Relaxed surfaces of SrMg2V2O8 (I41cd)

Miller indices refer to the conventional cell with roughly a = 12.2 Å, c = 8.5 Å. A slab's termination, or an adsorbate's site, needn't be the most stable one. Unless it was free, the lattice is the bulk crystal's, which may come from another functional.

A (101) slab (16 Mg, 64 O, 8 Sr and 16 V atoms), relaxed in r2SCAN with the first 45 atoms held:
104
Lattice="9.6239 0 0 1.8529 9.4439 0 0 0 29.8808" pbc="T T F"
O 5.035 1.827 12.526
O 2.799 4.619 12.559
V 1.093 4.694 12.609
Sr 9.643 7.935 12.565
O 4.796 9.379 12.738
Mg 6.234 7.803 12.921
O 10.139 3.109 13.008
V 3.112 9.202 13.098
V 7.16 4.613 13.243
O 5.482 4.528 13.301
O 7.574 6.27 13.263
O 7.755 1.346 13.357
Mg 4.045 5.962 13.512
O 2.678 7.589 13.56
V 6.071 1.201 13.731
O 10.31 5.755 13.848
O 7.616 8.996 13.833
Sr 2.978 2.451 14.302
O 0.951 0.799 14.38
Mg 9.193 2.278 14.641
O 5.314 7.257 14.65
O 7.814 3.896 14.679
O 5.637 1.953 15.231
Mg 1.817 6.741 15.232
O 3.333 5.229 15.269
O 9.884 8.096 15.296
O 3.219 0.332 16.034
O 0.909 3.064 16.001
Sr 7.79 6.41 16.04
V 4.817 8.088 16.084
O 8.274 1.376 16.213
Mg 7.004 3.09 16.396
O 3.15 7.826 16.482
V 9.629 9.202 16.573
V 4.052 4.613 16.717
O 5.758 4.701 16.738
O 3.646 2.983 16.776
O 10.585 5.826 16.832
Mg 4.776 1.297 16.987
O 7.962 9.086 17.035
V 10.119 4.202 17.206
O 8.441 4.217 17.308
O 5.779 7.485 17.323
Sr 1.126 0.926 17.777
O 10.591 8.699 17.855
O 7.502 0.988 7.901
O 2.061 1.521 8.269
O 7.005 8.305 8.329
Mg 3.758 0.303 8.382
O 1.93 4.372 8.904
Sr 9.454 0.061 9.203
V 6.718 1.643 9.194
O 6.903 3.335 9.231
O 4.566 6.064 9.227
O 4.961 1.442 9.421
V 1.763 2.76 9.433
O 9.574 7.611 9.48
Mg 1.263 6.088 9.612
V 7.811 7.6 9.628
O 7.465 5.968 9.749
O 4.715 8.863 9.875
O 9.724 2.627 10.005
Mg 8.395 4.29 10.079
V 4.222 7.247 10.3
O 2.502 7.344 10.328
O 7.556 0.986 10.542
O 2.823 2.436 10.718
Sr 4.919 4.008 10.676
Mg 4.034 0.685 11.106
O 7.283 8.364 11.146
O 9.981 5.302 11.167
Mg 8.795 1.995 11.743
O 0.227 0.232 11.842
O 7.648 3.765 11.839
O 4.852 6.703 11.834
O 6.238 2.33 18.115
O 3.474 5.431 18.127
Mg 2.17 7.05 18.072
O 1.159 3.681 18.736
Mg 6.886 8.394 18.732
O 3.775 0.744 18.823
O 8.017 6.572 19.04
O 3.265 8.177 19.359
O 8.686 1.556 19.484
V 6.942 1.69 19.55
Sr 5.913 4.848 19.478
Mg 2.61 4.758 19.756
O 10.779 6.4 19.804
O 6.389 0.094 19.96
O 3.789 3.212 20.127
V 3.338 1.587 20.309
Mg 9.755 2.961 20.25
V 9.11 6.243 20.312
O 1.592 1.591 20.49
O 5.937 7.683 20.457
O 6.659 2.79 20.727
V 4.183 7.519 20.683
O 8.922 4.642 20.846
O 3.944 5.839 20.756
Sr 10.985 8.86 20.765
O 8.839 7.442 21.533
Mg 7.228 8.751 21.457
O 4.148 0.854 21.595
O 3.446 8.203 21.989

A (110) slab (16 Mg, 64 O, 8 Sr and 16 V atoms), relaxed in r2SCAN:
104
Lattice="8.4456 0 0 4.2228 8.648 0 0 0 34.5314" pbc="T T F"
O 7.705 2.775 7.927
O 8.568 5.829 7.863
V 6.934 2.907 9.312
V 9.324 5.702 9.259
O 5.797 4.315 9.372
O 10.454 4.28 9.361
O 10.195 7.143 9.528
O 6.103 1.435 9.599
Mg 3.901 4.317 9.587
O 8.18 2.884 10.642
O 8.075 5.764 10.587
Sr 8.607 8.493 10.743
Mg 6.087 5.667 10.827
Sr 7.801 0.214 10.854
Mg 1.727 3.02 10.877
O 4.033 5.893 10.915
O 3.769 2.787 10.994
O 6.306 7.363 11.951
O 1.433 1.437 12.125
Mg 8.132 4.357 12.145
V 11.302 5.882 12.207
O 10.479 7.371 12.23
O 5.786 1.39 12.313
V 4.925 2.843 12.307
O 6.046 4.16 12.26
O 10.197 4.547 12.253
V 7.017 7.264 13.504
O 7.802 5.774 13.593
O 8.18 8.537 13.645
O 8.017 0.219 13.72
V 9.144 1.526 13.65
O 3.673 5.781 13.666
Mg 5.992 0.002 13.788
O 4.152 2.971 13.812
O 8.394 3.054 13.761
O 5.917 7.265 14.847
O 1.847 1.455 14.946
Mg 3.884 1.412 15.121
Sr 6.257 4.316 15.067
Sr 10.44 4.31 15.077
Mg 3.911 7.211 15.093
O 10.298 7.147 15.236
O 5.911 1.398 15.342
O 4.183 5.61 16.356
O 8.348 5.575 16.412
O 3.57 2.834 16.54
V 9.118 7.093 16.507
O 8.026 8.435 16.497
Mg 6.005 8.619 16.509
O 8.184 0.078 16.566
O 7.857 2.855 16.586
V 7.046 1.382 16.652
V 4.935 5.706 17.879
O 5.746 7.179 17.946
V 2.784 2.769 18.024
O 10.138 4.111 18.034
Mg 8.117 4.295 18.023
O 6.072 4.402 17.965
O 9.905 7.158 17.992
O 2.014 1.252 18.12
O 6.295 1.286 18.176
O 3.8 5.722 19.189
O 3.964 2.823 19.296
Mg 6.023 2.887 19.438
Mg 10.218 5.736 19.411
Sr 8.328 8.634 19.455
Sr 12.592 8.64 19.465
O 8.181 5.779 19.585
O 8.029 2.941 19.685
Mg 3.88 4.326 20.743
O 10.486 7.295 20.719
O 5.906 4.543 20.811
O 6.283 7.378 20.77
O 1.468 1.45 20.938
O 5.785 1.457 20.865
O 10.291 4.213 20.886
V 7.032 5.85 20.881
V 9.129 2.94 21.027
O 3.674 5.714 22.219
V 11.259 7.167 22.224
O 3.863 0.223 22.278
V 4.968 1.558 22.325
O 4.145 3.047 22.302
O 12.38 8.484 22.272
Mg 1.798 0.033 22.387
O 7.767 5.761 22.406
O 8.417 3.039 22.58
O 10.103 7.111 23.537
O 6.145 1.569 23.616
Mg 8.198 1.343 23.705
Sr 5.69 4.538 23.677
Mg 8.061 7.344 23.654
Sr 2.273 4.169 23.788
O 1.741 1.44 23.944
O 6.069 7.208 23.889
O 3.992 5.759 24.933
Mg 10.236 8.641 24.944
O 3.861 2.819 25.003
V 4.822 7.231 25.219
O 8.342 8.604 25.17
O 12.132 8.639 25.16
V 2.99 1.378 25.273
O 5.593 7.099 26.604
O 2.234 1.505 26.668

A (112) slab (24 Mg, 96 O, 12 Sr and 24 V atoms), relaxed in r2SCAN with the first 58 atoms held:
156
Lattice="9.6239 0 0 0 17.296 0 0 0 28.161" pbc="T T F"
O 0.26 9.892 11.75
O 5.072 11.728 11.75
Mg 1.817 8.626 12.235
Mg 6.629 12.994 12.235
V 4.817 10.202 12.474
V 0.005 11.418 12.474
O 2.943 1.391 12.686
O 7.755 2.933 12.686
O 7.814 5.798 12.872
O 3.333 7.257 12.877
O 3.15 10.122 12.944
O 7.962 11.497 12.944
O 8.145 14.363 12.877
O 3.002 15.821 12.872
Sr 7.79 0 13.108
V 1.259 1.374 13.087
V 6.071 2.95 13.087
Sr 2.978 4.324 13.108
Sr 7.79 8.648 13.108
Sr 2.978 12.972 13.108
Mg 4.381 0.022 13.487
Mg 9.193 4.302 13.487
O 5.763 1.481 13.843
O 0.951 2.843 13.843
O 5.779 10.147 13.851
O 0.967 11.473 13.851
O 0.961 8.431 14.068
O 5.773 13.189 14.068
O 0.825 0.083 14.158
O 5.637 4.241 14.158
O 0.909 5.568 14.417
O 5.758 7.363 14.434
O 0.946 14.257 14.434
O 5.721 16.052 14.417
V 4.052 7.274 14.451
V 8.864 14.346 14.451
Mg 2.153 10.075 14.749
Mg 6.965 11.545 14.749
Mg 7.004 5.751 14.768
Mg 2.192 15.869 14.768
V 0.495 7.094 15.063
V 5.307 14.526 15.063
O 3.646 5.805 15.159
O 8.441 7.149 15.151
O 3.629 14.471 15.151
O 8.458 15.815 15.159
O 3.462 0.217 15.289
O 8.274 4.107 15.289
O 8.031 1.244 15.544
O 3.219 3.08 15.544
O 3.475 8.565 15.452
O 7.994 9.933 15.526
O 3.182 11.687 15.526
O 8.286 13.055 15.452
Mg 4.776 4.346 16.03
Mg 9.588 17.274 16.03
V 2.964 1.554 16.269
V 7.776 2.77 16.269
O 7.557 0.689 7.7
O 2.745 3.635 7.7
O 2.109 9.267 7.917
O 6.921 12.353 7.917
O 2.163 0.874 8.072
O 6.975 3.45 8.072
V 6.796 1.808 8.638
V 1.984 2.516 8.638
Mg 8.71 4.328 8.562
Mg 3.898 17.292 8.562
O 4.855 9.14 8.673
O 0.043 12.48 8.673
O 5.071 1.512 9.003
O 0.259 2.812 9.003
O 0.395 5.811 9.027
V 3.263 9.669 9.024
V 8.074 11.951 9.024
O 5.207 15.809 9.027
O 7.954 10.214 9.331
O 3.142 11.406 9.331
Sr 9.451 0.155 9.357
Sr 4.639 4.169 9.357
Sr 0.209 8.539 9.395
Sr 5.021 13.081 9.395
Mg 6.459 9.04 9.786
Mg 1.647 12.58 9.786
O 7.62 1.675 10.116
O 2.808 2.649 10.116
O 7.849 4.688 10.321
O 3.037 16.932 10.321
O 2.746 8.749 10.424
O 7.558 12.871 10.424
O 2.889 5.682 10.483
O 7.674 7.542 10.537
O 2.862 14.078 10.537
O 7.701 15.937 10.483
V 1.163 5.682 10.572
V 5.975 15.938 10.572
Mg 4.101 1.425 11.004
Mg 8.913 2.899 11.004
O 5.564 5.967 11.007
O 0.752 15.653 11.007
Mg 4.079 7.298 11.086
Mg 8.891 14.322 11.086
V 7.252 5.989 11.223
V 2.44 15.631 11.223
O 0.757 7.113 11.351
O 5.569 14.507 11.351
O 5.428 8.906 11.461
O 0.616 12.714 11.461
O 0.633 4.381 11.596
O 5.445 17.239 11.596
O 0.23 1.238 11.703
O 5.042 3.086 11.703
O 1.157 9.965 16.539
O 5.969 11.655 16.539
O 1.128 7.191 16.644
O 5.94 14.429 16.644
O 1.295 1.496 16.726
O 6.107 2.828 16.726
O 6.187 5.703 16.658
O 1.375 15.917 16.658
Sr 1.143 4.36 16.901
V 9.069 10.045 16.887
V 4.257 11.575 16.887
Sr 5.955 17.26 16.901
Mg 2.607 8.628 17.243
Mg 7.418 12.992 17.243
Sr 5.954 8.384 17.275
Sr 1.142 13.236 17.275
O 3.952 1.622 17.645
O 8.764 2.702 17.645
O 3.98 10.096 17.651
O 8.792 11.524 17.651
O 3.625 4.52 17.826
O 8.694 5.366 17.845
O 3.882 16.254 17.845
O 8.437 17.1 17.826
O 8.688 8.777 17.95
O 3.876 12.843 17.95
V 7.02 5.481 18.226
O 3.825 7.411 18.164
O 8.637 14.209 18.164
V 2.208 16.139 18.226
Mg 9.521 7.023 18.365
Mg 4.709 14.597 18.365
Mg 0.081 1.142 18.495
Mg 4.893 3.182 18.495
V 3.237 5.944 18.903
V 8.049 15.676 18.903
O 1.503 6.037 18.981
O 6.904 6.948 18.99
O 2.092 14.672 18.99
O 6.315 15.583 18.981
O 1.578 0.129 19.131
O 6.39 4.195 19.131
O 3.877 5.666 20.34
O 8.689 15.954 20.34

A (310) slab (24 Mg, 96 O, 12 Sr and 24 V atoms), relaxed in r2SCAN with the first 66 atoms held:
156
Lattice="8.4456 0 0 4.2228 19.3375 0 0 0 28.8263" pbc="T T F"
V 2.803 0.01 12.188
O 1.845 3.216 12.23
O 10.15 16.286 12.177
Mg 3.904 3.22 12.345
O 5.729 9.607 12.284
O 9.952 9.599 12.309
Mg 8.127 16.128 12.295
O 6.068 16.056 12.385
O 5.927 3.275 12.535
V 4.914 8.269 12.893
O 7.84 18.058 12.893
O 12.063 18.082 12.901
O 3.617 5.123 13.025
O 7.84 5.147 13.033
Sr 4.179 11.602 12.963
Sr 8.401 11.602 12.963
V 4.914 14.936 13.033
O 1.704 0.592 13.391
O 6.068 7.149 13.541
Mg 8.127 0.648 13.581
Mg 8.127 7.077 13.631
O 5.729 13.598 13.642
O 9.952 13.606 13.617
O 6.068 0.652 13.696
V 7.026 3.857 13.738
O 1.704 6.919 13.749
O 3.815 8.882 14.081
Mg 1.793 2.552 14.249
O 8.179 2.667 14.245
Mg 10.238 9.001 14.239
O 3.815 2.362 14.304
O 8.179 9.091 14.311
O 8.374 15.716 14.304
V 2.803 5.731 14.363
O 4.151 15.698 14.359
O 10.485 11.009 14.651
O 6.263 11.064 14.669
V 4.914 1.158 14.887
V 9.137 14.312 14.907
Sr 6.29 17.404 14.897
Sr 10.513 17.404 14.897
O 2.04 4.406 15.125
O 6.263 4.461 15.143
V 7.026 9.739 15.431
O 12.597 19.11 15.435
O 3.956 6.379 15.482
O 3.956 12.803 15.549
Mg 6.015 12.918 15.545
O 8.038 13.108 15.489
O 8.374 19.091 15.49
Mg 6.015 6.469 15.555
O 8.038 6.588 15.713
O 5.927 8.551 16.044
V 2.803 11.613 16.055
O 10.291 14.818 16.097
O 1.506 1.872 16.152
O 5.729 1.864 16.176
Mg 3.904 8.393 16.163
Mg 3.904 14.822 16.212
O 1.845 8.321 16.253
O 5.927 14.878 16.402
V 0.691 0.534 16.76
Sr 4.179 3.867 16.831
Sr 8.401 3.867 16.831
O 3.617 10.323 16.761
O 7.84 10.347 16.769
O 8.463 15.835 7.731
O 3.909 2.628 8.075
O 9.891 18.035 8.477
O 5.973 4.513 8.634
O 3.559 13.033 8.922
V 9.232 16.482 8.976
Sr 3.92 0.328 9.149
O 10.623 10.504 9.069
Sr 7.696 0.189 9.237
V 4.954 3.312 9.163
O 7.306 12.512 9.232
O 1.276 1.874 9.668
O 5.86 1.867 9.726
Mg 3.867 14.851 9.674
O 10.414 15.338 9.68
V 3.001 11.734 9.812
O 5.84 14.82 9.882
O 10.156 7.952 10.025
Mg 3.291 9.048 10.182
Mg 6.33 10.908 10.213
O 7.999 16.846 10.218
O 4.382 10.681 10.344
O 4.038 17.058 10.31
O 7.916 9.83 10.428
V 6.929 13.563 10.439
O 4.139 4.114 10.535
O 8.508 4.185 10.468
Mg 6.038 16.761 10.489
O 6.245 18.791 10.793
Sr 6.416 5.506 10.884
V 0.683 2.694 10.988
O 10.417 18.778 11.01
Sr 2.075 5.669 11.061
V 9.035 8.753 11.068
O 10.646 12.271 11.268
O 8.246 14.195 11.416
O 4.147 7.651 11.455
O 6.265 12.37 11.523
Mg 10.233 14.274 11.491
V 11.273 17.438 11.555
O 3.946 1.222 11.688
Mg 5.987 1.349 11.673
O 7.979 1.552 11.671
O 8.199 7.395 11.671
O 3.814 14.431 11.83
V 9.191 7.148 16.895
O 7.899 16.702 16.916
O 12.082 16.713 17.109
O 10.076 12.018 17.323
Mg 8.073 12.341 17.285
O 1.605 5.79 17.43
Mg 8.161 18.629 17.379
O 6.077 18.732 17.378
V 7.058 15.419 17.644
O 6.072 12.216 17.65
O 10.146 18.523 17.676
O 5.58 6 17.838
Mg 6.074 1.213 17.962
O 8.081 1.184 17.994
O 3.643 13.868 18.126
O 8.207 14.169 18.116
Mg 10.186 14.397 18.079
O 3.868 8.182 18.187
O 8.419 7.723 18.337
Sr 5.835 9.793 18.414
V 11.197 17.341 18.402
O 4.175 0.966 18.467
O 6.199 3.202 18.451
Sr 10.574 9.902 18.597
O 2.432 3.142 18.706
V 4.787 12.744 18.834
V 4.607 6.861 18.999
O 6.311 16.141 18.96
O 10.302 16.115 19.063
Mg 1.899 4.912 19.243
Mg 5.689 17.939 19.209
O 8.382 4.727 19.254
Mg 7.225 6.389 19.339
O 4.062 11.219 19.324
V 3.043 1.711 19.564
O 12.233 18.188 19.578
O 3.4 5.986 19.79
V 7.013 3.699 19.884
O 5.816 7.668 19.911
O 1.839 0.455 19.995
Mg 8.38 0.783 19.986
O 5.528 13.368 20.104
O 6.216 4.935 20.627
O 7.526 2.333 20.753
O 3.816 2.207 20.864
